Relaxed structures: Pmmn CuTe(001) on P-3m1 CaMg2Sb2(0001)

6 cells of CuTe(001) on 4 of CaMg2Sb2(0001), with [010] along [1-100]; the film is strained by +1.1% and −2.9% in the plane and +0.9% along its normal. The learned potential PET-MAD placed the film on the substrate, for up to three pairs of terminations. DFT then relaxed up to 6 Å on each side of the interface, with the rest of the substrate held and the rest of the film rigid, and the same atoms of each slab alone.

The interface (12 Ca, 24 Cu, 24 Mg, 24 Sb and 24 Te atoms), relaxed in r2SCAN+rVV10:
108
Lattice="0 8.0572 0 -9.3036 0 0 0 0 48" pbc="T T F"
Mg -6.981 1.347 7.059
Mg -2.329 1.347 7.059
Mg -4.655 5.376 7.059
Mg -0.003 5.376 7.059
Sb -4.653 2.689 7.653
Sb -0.001 2.689 7.653
Sb -6.979 6.717 7.653
Sb -2.327 6.717 7.653
Ca -9.3 0.002 9.61
Ca -4.648 0.002 9.61
Ca -6.974 4.031 9.61
Ca -2.322 4.031 9.61
Sb -6.978 1.343 11.437
Sb -2.326 1.343 11.437
Sb -4.652 5.371 11.437
Sb 0 5.371 11.437
Mg -4.652 2.686 12.364
Mg 0 2.686 12.364
Mg -6.978 6.714 12.364
Mg -2.326 6.714 12.364
Mg -6.978 1.343 14.342
Mg -2.326 1.343 14.342
Mg -4.652 5.371 14.342
Mg 0 5.371 14.342
Sb -4.652 2.686 15.269
Sb 0 2.686 15.269
Sb -6.978 6.714 15.269
Sb -2.326 6.714 15.269
Ca -4.652 0 17.122
Ca 0 0 17.122
Ca -6.978 4.029 17.122
Ca -2.326 4.029 17.122
Sb -6.978 1.343 18.975
Sb -2.326 1.343 18.975
Sb -4.652 5.371 18.975
Sb 0 5.371 18.975
Mg -4.652 2.686 19.902
Mg 0 2.686 19.902
Mg -6.978 6.714 19.902
Mg -2.326 6.714 19.902
Mg -6.978 1.343 21.88
Mg -2.326 1.343 21.88
Mg -4.652 5.371 21.88
Mg 0 5.371 21.88
Sb -4.653 2.683 22.786
Sb 0 2.683 22.781
Sb -6.978 6.712 22.785
Sb -2.327 6.711 22.782
Ca -6.984 4.021 24.656
Ca -2.323 4.024 24.658
Ca -4.649 8.05 24.655
Ca -0.005 8.053 24.659
Sb -6.987 1.338 26.474
Sb -2.32 1.33 26.457
Sb -4.648 5.366 26.475
Sb -0.009 5.358 26.455
Mg -4.646 2.665 27.263
Mg -0.008 2.689 27.341
Mg -6.99 6.695 27.264
Mg -2.322 6.715 27.331
Te -7.403 3.191 30.12
Te -1.234 3.168 30.133
Te -4.323 7.222 30.124
Te -1.189 7.193 30.134
Te -4.311 3.154 30.165
Te -7.417 7.183 30.16
Cu -7.425 1.155 31.758
Cu -4.319 1.161 31.802
Cu -1.195 1.156 31.771
Cu -7.414 5.191 31.797
Cu -4.314 5.186 31.759
Cu -1.208 5.182 31.774
Cu -8.935 3.172 32.353
Cu -5.93 3.162 32.406
Cu -2.734 3.153 32.433
Cu -8.992 7.181 32.441
Cu -5.816 7.193 32.399
Cu -2.784 7.199 32.351
Te -5.869 1.145 34.012
Te -2.758 1.129 34.013
Te -8.965 1.161 33.997
Te -8.969 5.156 34.02
Te -5.86 5.176 34.01
Te -2.763 5.188 33.992
Te -7.416 3.156 37.214
Te -4.315 3.156 37.214
Te -1.214 3.156 37.214
Te -7.416 7.184 37.214
Te -4.315 7.184 37.214
Te -1.214 7.184 37.214
Cu -7.404 1.142 38.842
Cu -4.303 1.142 38.842
Cu -1.201 1.142 38.842
Cu -7.404 5.17 38.842
Cu -4.303 5.17 38.842
Cu -1.201 5.17 38.842
Cu -8.96 3.148 39.443
Cu -5.859 3.148 39.443
Cu -2.758 3.148 39.443
Cu -8.96 7.177 39.443
Cu -5.859 7.177 39.443
Cu -2.758 7.177 39.443
Te -8.964 1.134 41.081
Te -5.863 1.134 41.081
Te -2.762 1.134 41.081
Te -8.964 5.162 41.081
Te -5.863 5.162 41.081
Te -2.762 5.162 41.081

The strained slab of Pmmn CuTe(001) alone (24 Cu and 24 Te atoms), relaxed in r2SCAN+rVV10:
48
Lattice="0 8.0572 0 -9.3036 0 0 0 0 24" pbc="T T F"
Te -7.414 3.146 6.598
Te -4.313 3.146 6.598
Te -1.212 3.146 6.598
Te -7.414 7.175 6.598
Te -4.313 7.175 6.598
Te -1.212 7.175 6.598
Cu -7.414 1.131 8.238
Cu -4.313 1.131 8.238
Cu -1.212 1.131 8.238
Cu -7.414 5.16 8.238
Cu -4.313 5.16 8.238
Cu -1.212 5.16 8.238
Cu -8.966 3.146 8.839
Cu -5.864 3.146 8.839
Cu -2.763 3.146 8.839
Cu -8.966 7.175 8.839
Cu -5.864 7.175 8.839
Cu -2.763 7.175 8.839
Te -8.966 1.134 10.468
Te -5.865 1.134 10.468
Te -2.764 1.134 10.468
Te -8.966 5.162 10.468
Te -5.865 5.162 10.468
Te -2.764 5.162 10.468
Te -7.41 3.154 13.535
Te -4.309 3.154 13.535
Te -1.207 3.154 13.535
Te -7.41 7.182 13.535
Te -4.309 7.182 13.535
Te -1.207 7.182 13.535
Cu -7.398 1.14 15.164
Cu -4.297 1.14 15.164
Cu -1.195 1.14 15.164
Cu -7.398 5.168 15.164
Cu -4.297 5.168 15.164
Cu -1.195 5.168 15.164
Cu -8.954 3.146 15.765
Cu -5.853 3.146 15.765
Cu -2.752 3.146 15.765
Cu -8.954 7.175 15.765
Cu -5.853 7.175 15.765
Cu -2.752 7.175 15.765
Te -8.958 1.132 17.402
Te -5.857 1.132 17.402
Te -2.756 1.132 17.402
Te -8.958 5.161 17.402
Te -5.857 5.161 17.402
Te -2.756 5.161 17.402
